Relaxed structures from a DFT study of the Σ3 (55-1)/(117)[1-10] asymmetric tilt grain boundary in rock-salt ZrN

They can include metastable forms and reference structures, such as a clean host or a free molecule. Learned potentials proposed many of the starting structures, and made any amorphous part.

One form of the boundary (78 N and 78 Zr atoms), relaxed in r2SCAN:
156
Lattice="6.4854 0 0.0009 -1.6214 11.5788 0.0044 -1.6269 4.3693 26.1564" pbc="T T T"
Zr -0.811 5.789 0
N -0.798 8.065 0.29
N 2.418 8.065 0.292
Zr -0.818 10.332 0.603
Zr 2.442 10.329 0.62
N 0.816 1.018 1
N 4.045 1.016 0.974
Zr 0.81 3.313 1.287
Zr 4.053 3.274 1.415
N 0.81 5.544 1.563
N 4.053 5.547 1.573
Zr 0.804 7.798 1.893
Zr 4.059 7.792 1.917
N 0.809 10.093 2.229
N 4.054 10.088 2.234
Zr 2.441 0.863 2.606
Zr 5.664 0.868 2.607
N 2.377 3.062 2.889
N 5.726 3.067 2.894
Zr -0.811 5.314 3.204
Zr 2.431 5.312 3.205
N 2.424 7.607 3.436
N -0.804 7.652 3.451
Zr 2.427 9.782 3.843
Zr -0.811 9.863 3.84
N 2.428 11.997 4.171
N -0.809 12.207 4.212
Zr 0.806 2.813 4.642
Zr 0.808 7.21 5.077
Zr 4.053 7.274 5.055
N 0.812 9.588 5.342
N -0.848 5.616 5.396
N 2.47 5.615 5.401
N 4.048 9.593 5.356
Zr 4.053 3.906 5.666
Zr 0.905 11.933 5.747
Zr 3.956 11.925 5.742
N 2.43 2.49 6.04
N 5.674 2.49 6.04
Zr -0.808 9.219 6.937
Zr 2.427 9.255 6.967
N 0.818 7.584 7.343
N 4.043 7.568 7.347
N 2.432 11.543 7.27
Zr -0.797 5.98 7.519
Zr 2.417 5.977 7.523
N 4.053 4.409 7.822
N 0.809 4.449 8.048
Zr -0.718 2.873 8.161
Zr 2.338 2.871 8.163
N -0.814 12.903 8.645
Zr 0.821 11.275 8.862
Zr 4.04 11.276 8.865
N -0.811 9.695 9.224
N 2.427 9.616 9.27
Zr 0.807 8.083 9.518
Zr 4.053 8.091 9.517
N 2.432 6.494 9.85
N -0.813 6.491 9.852
Zr 0.809 4.898 10.239
Zr 4.054 4.882 10.16
N -0.8 3.328 10.497
N 2.419 3.328 10.495
Zr -0.812 13.313 10.825
Zr 2.43 13.346 10.855
N 0.796 11.714 11.134
N 4.067 11.716 11.134
Zr -0.813 10.128 11.457
Zr 2.432 10.139 11.46
N 0.811 8.545 11.763
N 4.05 8.543 11.755
Zr -0.819 6.968 12.14
Zr 2.438 6.971 12.132
N 4.052 5.359 12.42
N 0.811 5.375 12.46
Zr -0.815 3.771 12.755
Zr 2.436 3.771 12.751
N 0.81 2.192 13.068
N 4.052 2.187 13.082
Zr 0.805 12.187 13.404
Zr 4.056 12.188 13.4
N -0.811 10.599 13.735
N 2.43 10.583 13.695
Zr 0.803 8.988 14.023
Zr 4.059 8.99 14.015
N -0.81 7.415 14.4
N 2.429 7.414 14.392
Zr 0.809 5.819 14.695
Zr 4.054 5.83 14.698
N -0.826 4.243 15.021
N 2.445 4.244 15.02
Zr 0.811 2.613 15.3
Zr 4.053 2.645 15.33
N 0.822 12.63 15.66
N 4.041 12.631 15.658
Zr 2.432 11.06 15.916
Zr -0.813 11.076 15.995
N 0.809 9.465 16.305
N 4.054 9.467 16.303
Zr -0.812 7.868 16.638
Zr 2.434 7.875 16.637
N 0.813 6.343 16.885
N 4.052 6.263 16.931
Zr -0.799 4.683 17.289
Zr 2.42 4.684 17.293
N 4.054 3.055 17.51
Zr -2.527 13.086 17.993
Zr 0.902 13.088 17.992
N 2.432 11.509 18.107
N -0.812 11.55 18.333
Zr 0.824 9.981 18.632
Zr 4.038 9.979 18.636
N -0.802 8.39 18.808
N 2.422 8.374 18.812
N 0.808 4.416 18.885
Zr 0.814 6.703 19.188
Zr 4.049 6.74 19.218
N -2.433 13.469 20.115
N 0.811 13.468 20.115
Zr -0.715 4.034 20.413
Zr 2.335 4.026 20.408
Zr -0.813 12.052 20.489
N -0.807 6.365 20.799
N 2.429 6.37 20.813
N 0.771 10.344 20.754
N 4.089 10.343 20.759
Zr -0.812 8.684 21.1
Zr 2.433 8.748 21.078
Zr 2.435 13.146 21.513
N 4.05 3.752 21.943
N 0.812 3.962 21.984
Zr 4.052 6.095 22.315
Zr 0.814 6.176 22.312
N 4.045 8.307 22.704
N 0.817 8.352 22.719
Zr 0.81 10.646 22.95
Zr 4.052 10.645 22.951
N -2.486 12.892 23.261
N 0.864 12.897 23.266
Zr -2.424 15.09 23.548
Zr 0.8 15.096 23.549
N -0.813 5.87 23.921
N 2.432 5.865 23.926
Zr -0.819 8.166 24.238
Zr 2.437 8.161 24.262
N -0.812 10.412 24.582
N 2.43 10.415 24.592
Zr -0.812 12.684 24.74
Zr 2.431 12.646 24.868
N -0.805 14.943 25.181
N 2.425 14.94 25.155
Zr 0.799 5.629 25.535
Zr 4.058 5.627 25.552
N 0.823 7.893 25.863
N 4.039 7.894 25.865
Zr 0.805 10.159 26.156

One form of the boundary (38 N and 38 Zr atoms), relaxed in r2SCAN:
76
Lattice="3.2427 0 0 1.6214 11.5788 0.0019 0 3.7765 25.666" pbc="T T T"
Zr 0 0 0
N 3.243 2.278 0.346
Zr 3.243 4.547 0.679
N 3.243 6.808 0.936
Zr 3.243 9.067 1.241
N 3.243 11.344 1.622
Zr 1.621 2.047 1.939
N 1.621 4.326 2.299
Zr 1.621 6.6 2.6
N 1.621 8.83 2.853
Zr 1.621 11.068 3.205
N 3.243 1.799 3.555
Zr 3.243 4.208 3.935
N 3.243 6.363 4.035
Zr 3.243 8.565 4.505
N 3.243 10.884 4.757
Zr 1.621 1.538 5.168
N 1.621 3.77 5.453
Zr 1.621 10.519 6.392
N 3.243 1.29 6.653
N 3.243 8.819 6.737
Zr 3.243 3.754 6.984
Zr 1.621 7.18 7.072
N 3.243 5.817 7.464
Zr 3.243 12.582 8.255
N 1.621 10.914 8.674
Zr 3.243 9.347 8.899
N 1.621 7.743 9.222
Zr 3.243 6.096 9.66
N 1.621 4.633 10.06
Zr 3.243 3.061 10.277
N 3.243 13.02 10.569
Zr 1.621 11.448 10.83
N 3.243 9.831 11.145
Zr 1.621 8.227 11.545
N 3.243 6.647 11.892
Zr 1.621 5.075 12.255
N 3.243 3.482 12.543
Zr 1.621 1.89 12.833
N 1.621 11.878 13.123
Zr 3.243 10.285 13.41
N 1.621 8.713 13.773
Zr 3.243 7.133 14.12
N 1.621 5.529 14.521
Zr 3.243 3.912 14.835
N 1.621 2.34 15.096
Zr 1.621 12.299 15.389
N 3.243 10.727 15.606
Zr 1.621 9.263 16.005
N 3.243 7.616 16.443
Zr 1.621 6.013 16.767
N 3.243 4.446 16.991
Zr 1.621 2.778 17.411
N 1.621 9.543 18.201
Zr 3.243 8.179 18.593
Zr 1.621 11.605 18.681
N 1.621 6.54 18.928
N 1.621 14.07 19.013
Zr 3.243 4.841 19.274
N 3.243 11.59 20.212
Zr 3.243 13.822 20.497
N 1.621 4.475 20.908
Zr 1.621 6.795 21.16
N 1.621 8.996 21.631
Zr 1.621 11.152 21.73
N 1.621 13.561 22.11
Zr 3.243 4.292 22.46
N 3.243 6.529 22.813
Zr 3.243 8.759 23.065
N 3.243 11.034 23.367
Zr 3.243 13.313 23.726
N 1.621 4.015 24.043
Zr 1.621 6.293 24.424
N 1.621 8.552 24.729
Zr 1.621 10.813 24.986
N 1.621 13.081 25.319

One form of the boundary (78 N and 78 Zr atoms), relaxed in r2SCAN:
156
Lattice="6.4854 0 0.0006 -1.6214 11.5788 0.0026 -1.6244 4.3029 26.1351" pbc="T T T"
Zr -0.811 5.789 0
Zr 2.432 5.789 0
N -0.823 8.065 0.291
N 2.443 8.065 0.292
Zr -0.805 10.329 0.616
Zr 2.428 10.334 0.596
N 0.806 1.012 0.986
N 4.056 1.013 1.008
Zr 4.053 3.309 1.29
Zr 0.811 3.274 1.411
N 0.811 5.548 1.569
N 4.053 5.541 1.559
Zr 0.813 7.794 1.917
Zr 4.05 7.798 1.893
N 0.812 10.091 2.235
N 4.051 10.093 2.235
Zr 2.407 0.87 2.613
Zr 5.698 0.866 2.607
N 2.483 3.064 2.9
N 5.621 3.06 2.896
Zr -0.81 5.314 3.196
Zr 2.431 5.314 3.196
N -0.818 7.614 3.433
N 2.438 7.647 3.446
Zr -0.816 9.797 3.847
Zr 2.433 9.845 3.833
N -0.813 11.991 4.151
N 2.432 12.194 4.206
Zr 4.05 2.807 4.644
Zr 4.051 7.207 5.071
Zr 0.813 7.271 5.05
N 4.052 9.596 5.349
N -0.771 5.603 5.389
N 2.393 5.604 5.386
N 0.81 9.602 5.362
Zr 0.811 3.899 5.618
Zr 0.782 11.891 5.824
Zr 4.08 11.901 5.826
N 2.437 2.492 6.048
N 5.668 2.492 6.048
Zr -0.815 9.223 6.959
Zr 2.435 9.224 6.959
N 2.432 11.492 7.24
N 0.812 7.549 7.338
N 4.051 7.557 7.335
N -0.812 11.505 7.259
Zr -0.831 5.961 7.512
Zr 2.452 5.958 7.513
N 0.81 4.406 7.817
N 4.053 4.471 8.032
Zr 2.47 2.896 8.131
Zr 5.637 2.899 8.132
Zr 0.813 11.21 8.862
Zr 4.05 11.21 8.861
N -0.812 9.571 9.25
N 2.433 9.574 9.253
Zr 0.811 8.045 9.52
Zr 4.053 8.039 9.528
N 2.43 6.452 9.85
N -0.809 6.451 9.852
Zr 0.811 4.822 10.151
Zr 4.052 4.836 10.205
N -0.819 3.321 10.526
N 2.439 3.321 10.526
Zr -0.811 13.293 10.757
Zr 2.432 13.29 10.769
N 0.812 11.677 11.155
N 4.052 11.676 11.156
Zr -0.81 10.113 11.435
Zr 2.431 10.112 11.433
N 0.808 8.51 11.745
N 4.055 8.512 11.753
Zr -0.805 6.934 12.136
Zr 2.426 6.937 12.139
N 0.81 5.318 12.408
N 4.054 5.328 12.442
Zr -0.809 3.728 12.762
Zr 2.429 3.728 12.763
N 0.81 2.153 13.056
N 4.053 2.156 13.076
Zr 0.813 12.16 13.371
Zr 4.051 12.16 13.372
N -0.812 10.56 13.692
N 2.433 10.57 13.727
Zr 0.816 8.951 13.995
Zr 4.048 8.954 13.998
N -0.813 7.376 14.381
N 2.434 7.378 14.389
Zr 0.812 5.776 14.701
Zr 4.052 5.775 14.699
N -0.81 4.212 14.978
N 2.43 4.211 14.979
Zr 0.81 2.597 15.365
Zr 4.053 2.594 15.377
N 0.803 12.567 15.608
N 4.061 12.567 15.609
Zr -0.81 11.052 15.929
Zr 2.431 11.066 15.984
N 0.812 9.436 16.285
N 4.051 9.437 16.282
Zr -0.811 7.849 16.607
Zr 2.431 7.843 16.614
N 0.809 6.314 16.881
N 4.054 6.317 16.884
Zr -0.808 4.678 17.273
Zr 2.429 4.678 17.272
Zr -2.394 12.988 18.002
Zr 0.772 12.992 18.003
N -0.811 11.417 18.103
N 2.432 11.482 18.317
Zr 0.79 9.93 18.621
Zr 4.073 9.926 18.622
N -0.809 8.331 18.8
N 2.43 8.339 18.796
N 0.81 4.396 18.895
N 4.054 4.383 18.875
Zr 0.807 6.664 19.176
Zr 4.057 6.665 19.175
N -2.426 13.396 20.087
N 0.805 13.396 20.086
Zr -0.838 3.987 20.308
Zr 2.46 3.997 20.31
Zr 2.431 11.988 20.517
N 0.849 10.284 20.748
N 4.013 10.285 20.745
N -0.81 6.292 20.785
N 2.432 6.286 20.772
Zr 2.43 8.617 21.084
Zr -0.808 8.681 21.064
Zr -0.808 13.081 21.49
N 0.81 3.694 21.928
N 4.055 3.897 21.984
Zr 0.81 6.043 22.301
Zr 4.058 6.091 22.287
N 0.804 8.241 22.688
N 4.06 8.274 22.701
Zr 0.811 10.573 22.939
Zr 4.052 10.574 22.938
N -2.379 12.828 23.239
N 0.759 12.824 23.235
Zr -2.455 15.022 23.528
Zr 0.835 15.018 23.522
N -0.809 5.795 23.9
N 2.43 5.797 23.899
Zr -0.808 8.09 24.241
Zr 2.429 8.094 24.218
N -0.811 10.347 24.575
N 2.431 10.34 24.565
Zr 2.431 12.614 24.724
Zr -0.811 12.579 24.844
N -0.814 14.874 25.126
N 2.436 14.875 25.148
Zr 0.814 5.554 25.539
Zr 4.048 5.559 25.518
N 0.799 7.823 25.842
N 4.065 7.823 25.843

One form of the boundary (39 N and 39 Zr atoms), relaxed in r2SCAN:
78
Lattice="3.2427 0 0 1.6214 11.5788 0.0065 1.6214 4.5008 26.1834" pbc="T T T"
Zr 0 0 0
N 3.243 2.273 0.29
Zr 3.243 4.549 0.609
N 3.243 6.819 0.999
Zr 3.243 9.081 1.328
N 3.243 11.35 1.596
Zr 1.621 2.038 1.887
N 1.621 4.315 2.23
Zr 1.621 6.589 2.6
N 1.621 8.847 2.997
Zr 4.864 11.134 3.22
N 3.243 1.795 3.473
Zr 3.243 4.041 3.836
N 3.243 6.332 4.197
Zr 3.243 8.799 4.68
N 3.243 10.921 4.696
Zr 1.621 1.533 5.095
N 1.621 3.821 5.345
Zr 1.621 6.104 5.73
N 1.621 8.233 6.006
Zr 3.243 3.477 6.963
N 1.621 1.825 7.353
Zr 4.864 11.81 7.671
N 3.243 10.302 8.01
Zr 1.621 8.659 8.121
N 3.243 7.205 8.655
Zr 1.621 5.57 8.904
N 3.243 3.948 9.236
Zr 1.621 2.368 9.512
N 4.864 12.334 9.816
Zr 3.243 10.739 10.251
N 4.864 9.168 10.491
Zr 3.243 7.605 10.841
N 1.621 6.011 11.132
Zr 3.243 4.409 11.476
N 1.621 2.825 11.797
Zr 4.864 12.806 12.123
N 3.243 11.225 12.48
Zr 4.864 9.645 12.776
N 3.243 8.047 13.09
Zr 1.621 6.449 13.404
N 3.243 4.87 13.701
Zr 1.621 3.289 14.057
N 4.864 13.27 14.384
Zr 3.243 11.685 14.705
N 4.864 10.084 15.049
Zr 3.243 8.49 15.34
N 1.621 6.926 15.69
Zr 3.243 5.356 15.93
N 1.621 3.76 16.365
Zr 4.864 13.727 16.669
N 3.243 12.146 16.944
Zr 4.864 10.524 17.276
N 3.243 8.889 17.526
Zr 4.864 7.435 18.06
N 3.243 5.793 18.171
Zr 1.621 4.284 18.509
N 4.864 14.269 18.828
Zr 3.243 12.617 19.218
N 4.864 7.861 20.175
Zr 4.864 9.99 20.451
N 4.864 12.273 20.835
Zr 4.864 14.561 21.086
N 3.243 5.173 21.485
Zr 3.243 7.295 21.5
N 3.243 9.763 21.984
Zr 3.243 12.053 22.345
N 3.243 14.299 22.707
Zr 1.621 4.961 22.961
N 4.864 7.248 23.184
Zr 4.864 9.506 23.581
N 4.864 11.779 23.95
Zr 4.864 14.056 24.294
N 3.243 4.745 24.584
Zr 3.243 7.013 24.853
N 3.243 9.275 25.182
Zr 3.243 11.546 25.572
N 3.243 13.822 25.891

One form of the boundary (38 N and 38 Zr atoms), relaxed in r2SCAN:
76
Lattice="3.2427 0 0 1.6214 11.5788 0.006 1.6214 -0.0352 25.5464" pbc="T T T"
N 1.621 0 0
Zr 1.621 2.295 0.323
N 1.621 4.554 0.652
Zr 1.621 6.805 0.973
N 1.621 9.074 1.272
Zr 4.864 11.338 1.594
N 3.243 2.042 1.93
Zr 3.243 4.327 2.279
N 3.243 6.581 2.654
Zr 3.243 8.851 2.891
N 3.243 11.094 3.169
Zr 1.621 1.779 3.524
N 1.621 4.072 3.875
Zr 1.621 6.522 4.35
N 1.621 8.644 4.37
Zr 4.864 10.833 4.782
N 3.243 1.547 5.034
Zr 3.243 3.837 5.406
N 3.243 5.967 5.683
Zr 1.621 1.207 6.646
N 4.864 11.133 7.038
Zr 3.243 9.538 7.357
N 1.621 8.031 7.693
Zr 3.243 6.39 7.796
N 1.621 4.936 8.335
Zr 3.243 3.302 8.585
N 1.621 1.68 8.919
Zr 3.243 0.098 9.194
N 3.243 10.066 9.501
Zr 4.864 8.469 9.935
N 3.243 6.899 10.174
Zr 1.621 5.337 10.522
N 3.243 3.742 10.813
Zr 1.621 2.141 11.158
N 3.243 0.556 11.479
Zr 3.243 10.537 11.807
N 4.864 8.956 12.164
Zr 3.243 7.376 12.46
N 4.864 5.778 12.773
Zr 3.243 4.18 13.086
N 1.621 2.601 13.383
Zr 3.243 1.02 13.74
N 3.243 11.001 14.067
Zr 4.864 9.416 14.388
N 3.243 7.815 14.734
Zr 4.864 6.22 15.024
N 3.243 4.657 15.372
Zr 1.621 3.088 15.611
N 3.243 1.491 16.046
Zr 3.243 11.459 16.352
N 4.864 9.877 16.628
Zr 3.243 8.255 16.961
N 4.864 6.621 17.211
Zr 3.243 5.167 17.751
N 4.864 3.526 17.853
Zr 3.243 2.019 18.19
N 1.621 0.424 18.508
Zr 4.864 10.35 18.901
N 3.243 5.59 19.863
Zr 3.243 7.72 20.14
N 3.243 10.01 20.513
Zr 1.621 0.724 20.764
N 4.864 2.913 21.177
Zr 4.864 5.035 21.196
N 4.864 7.485 21.671
Zr 4.864 9.778 22.023
N 3.243 0.463 22.378
Zr 3.243 2.706 22.655
N 3.243 4.976 22.893
Zr 3.243 7.23 23.268
N 3.243 9.515 23.616
Zr 1.621 0.219 23.952
N 4.864 2.483 24.275
Zr 4.864 4.752 24.573
N 4.864 7.002 24.894
Zr 4.864 9.262 25.223

One form of the boundary (78 N and 78 Zr atoms), relaxed in r2SCAN:
156
Lattice="6.4854 0 0.0015 -1.6214 11.5788 0.004 -1.6305 4.3507 26.1549" pbc="T T T"
Zr -0.811 5.789 0
N -0.825 8.066 0.287
N 2.445 8.067 0.288
Zr -0.806 10.324 0.622
Zr 2.428 10.336 0.601
N 0.808 1.019 0.985
N 4.055 1.016 0.998
Zr 4.054 3.308 1.288
Zr 0.811 3.277 1.418
N 0.811 5.548 1.568
N 4.053 5.542 1.561
Zr 0.812 7.792 1.914
Zr 4.052 7.802 1.887
N 0.811 10.09 2.228
N 4.052 10.094 2.23
Zr 2.406 0.862 2.624
Zr 5.7 0.856 2.616
N 2.484 3.068 2.895
N 5.621 3.064 2.892
Zr -0.811 5.317 3.195
Zr 2.432 5.313 3.195
N -0.819 7.615 3.438
N 2.44 7.64 3.446
Zr 2.434 9.831 3.834
Zr -0.815 9.804 3.851
N -0.812 11.999 4.153
N 2.432 12.18 4.22
Zr 4.051 2.845 4.641
Zr 4.049 7.202 5.07
Zr 0.815 7.265 5.054
N 4.05 9.575 5.344
N -0.774 5.598 5.391
N 2.396 5.601 5.389
N 0.813 9.585 5.353
Zr 0.811 3.892 5.622
Zr 0.845 11.92 5.752
Zr 4.02 11.931 5.754
N 2.43 2.486 6.037
N 5.677 2.487 6.036
Zr -0.815 9.204 6.936
Zr 2.435 9.245 6.964
N 0.82 7.557 7.346
N 4.043 7.558 7.34
N 2.434 11.524 7.256
Zr -0.835 5.963 7.51
Zr 2.457 5.955 7.514
N 0.81 4.39 7.851
N 4.054 4.46 8.049
Zr 2.4 2.845 8.148
Zr 5.709 2.85 8.149
N -0.813 12.914 8.656
Zr 0.825 11.264 8.858
Zr 4.039 11.261 8.858
N -0.811 9.684 9.219
N 2.43 9.609 9.273
Zr 0.808 8.079 9.51
Zr 4.055 8.074 9.517
N 2.435 6.48 9.848
N -0.815 6.476 9.851
Zr 0.809 4.878 10.194
Zr 4.054 4.888 10.21
N -0.806 3.321 10.495
N 2.426 3.321 10.494
Zr -0.812 13.301 10.818
Zr 2.432 13.336 10.867
N 0.798 11.707 11.125
N 4.064 11.707 11.126
Zr -0.812 10.12 11.462
Zr 2.431 10.128 11.456
N 0.809 8.532 11.75
N 4.052 8.532 11.755
Zr -0.811 6.958 12.142
Zr 2.43 6.97 12.141
N 0.811 5.358 12.429
N 4.051 5.354 12.439
Zr -0.811 3.758 12.762
Zr 2.43 3.762 12.761
N 0.811 2.182 13.05
N 4.05 2.179 13.1
Zr 0.809 12.178 13.393
Zr 4.05 12.181 13.392
N -0.811 10.586 13.714
N 2.429 10.582 13.725
Zr 0.81 8.97 14.012
Zr 4.051 8.982 14.012
N -0.813 7.407 14.399
N 2.431 7.407 14.404
Zr 0.808 5.812 14.697
Zr 4.052 5.819 14.691
N -0.824 4.233 15.028
N 2.441 4.232 15.028
Zr 0.808 2.603 15.287
Zr 4.052 2.639 15.336
N 0.814 12.619 15.659
N 4.045 12.618 15.659
Zr -0.814 11.051 15.943
Zr 2.431 11.061 15.959
N 0.805 9.459 16.306
N 4.054 9.463 16.302
Zr -0.816 7.866 16.636
Zr 2.432 7.86 16.644
N 0.81 6.33 16.881
N 4.05 6.256 16.934
Zr -0.799 4.679 17.296
Zr 2.415 4.675 17.296
N 4.053 3.026 17.498
Zr -2.469 13.09 18.005
Zr 0.84 13.095 18.005
N -0.814 11.479 18.104
N 2.429 11.549 18.303
Zr 0.783 9.984 18.64
Zr 4.075 9.977 18.643
N -0.804 8.382 18.814
N 2.42 8.382 18.807
N 0.805 4.416 18.897
Zr 0.805 6.694 19.19
Zr 4.054 6.735 19.218
N -2.437 13.453 20.117
N 0.81 13.454 20.117
Zr -0.781 4.009 20.4
Zr 2.394 4.019 20.401
Zr 2.429 12.047 20.532
N -0.81 6.364 20.81
N 2.427 6.355 20.8
N 0.844 10.339 20.764
N 4.014 10.342 20.763
Zr -0.809 8.738 21.083
Zr 2.425 8.674 21.1
Zr -0.812 13.095 21.513
N 0.807 3.76 21.933
N 4.052 3.94 22.001
Zr 0.806 6.108 22.32
Zr 4.055 6.135 22.302
N 0.8 8.3 22.708
N 4.058 8.324 22.716
Zr 0.808 10.627 22.958
Zr 4.05 10.622 22.959
N -2.381 12.876 23.261
N 0.755 12.872 23.258
Zr -2.461 15.084 23.538
Zr 0.834 15.077 23.53
N -0.813 5.845 23.924
N 2.429 5.85 23.925
Zr 2.428 8.147 24.24
Zr -0.813 8.138 24.267
N -0.813 10.398 24.593
N 2.428 10.392 24.585
Zr 2.429 12.663 24.736
Zr -0.814 12.631 24.866
N -0.815 14.924 25.155
N 2.432 14.921 25.168
Zr 4.046 5.615 25.531
Zr 0.811 5.604 25.552
N 0.795 7.873 25.865
N 4.064 7.873 25.866
Zr 0.802 10.14 26.155
